Relaxed surfaces of MnSiCo2 (Fm-3m)

Miller indices refer to the conventional cell with roughly a = 5.6 Å. A slab's termination, or an adsorbate's site, needn't be the most stable one. Unless it was free, the lattice is the bulk crystal's, which may come from another functional.

A (210) slab (36 Co, 18 Mn and 18 Si atoms, net moment 101.4 μB), relaxed in r2SCAN:
72
Lattice="5.584 0 0 0 12.4863 0 0 0 25.5177" pbc="T T F"
Co 1.297 2.065 7.221
Co 4.287 2.065 7.221
Mn 2.792 6.27 7.667
Mn 0 12.477 7.689
Si 2.792 0.163 7.83
Si 0 6.129 7.931
Co 1.344 4.296 8.341
Co 4.24 4.296 8.341
Co 1.503 10.655 8.374
Co 4.081 10.655 8.374
Mn 0 8.74 8.816
Si 0 2.49 9.103
Mn 2.792 2.489 9.06
Si 2.792 8.759 9.081
Co 1.416 6.874 9.601
Co 4.168 6.874 9.601
Co 1.378 0.613 9.671
Co 4.206 0.613 9.671
Si 2.792 4.97 10.214
Si 0 11.207 10.204
Mn 0 4.987 10.259
Mn 2.792 11.24 10.283
Co 1.399 3.123 10.915
Co 4.185 3.123 10.915
Co 1.371 9.362 10.859
Co 4.213 9.362 10.859
Mn 0 1.244 11.545
Si 2.792 1.234 11.535
Si 0 7.486 11.486
Mn 2.792 7.502 11.501
Co 1.405 5.619 12.112
Co 4.179 5.619 12.112
Co 1.389 11.855 12.148
Co 4.195 11.855 12.148
Si 0 3.746 12.759
Mn 2.792 3.746 12.759
Mn 0 9.989 12.759
Si 2.792 9.989 12.759
Co 1.405 1.873 13.406
Co 4.179 1.873 13.406
Co 1.389 8.123 13.37
Co 4.195 8.123 13.37
Si 0 0.006 14.031
Mn 0 6.248 13.973
Si 2.792 6.258 13.982
Mn 2.792 12.476 14.017
Co 1.399 4.369 14.603
Co 4.185 4.369 14.603
Co 1.371 10.616 14.658
Co 4.213 10.616 14.658
Mn 2.792 8.738 15.235
Mn 0 2.505 15.259
Si 2.792 2.521 15.304
Si 0 8.771 15.313
Co 1.378 6.879 15.847
Co 4.206 6.879 15.847
Co 1.416 0.618 15.916
Co 4.168 0.618 15.916
Si 0 5.002 16.414
Si 2.792 11.219 16.436
Mn 2.792 5.003 16.458
Mn 0 11.238 16.701
Co 1.503 9.323 17.144
Co 4.081 9.323 17.144
Co 1.344 3.196 17.177
Co 4.24 3.196 17.177
Si 0 1.363 17.587
Si 2.792 7.329 17.688
Mn 0 7.501 17.829
Mn 2.792 1.222 17.851
Co 1.297 5.427 18.297
Co 4.287 5.427 18.297
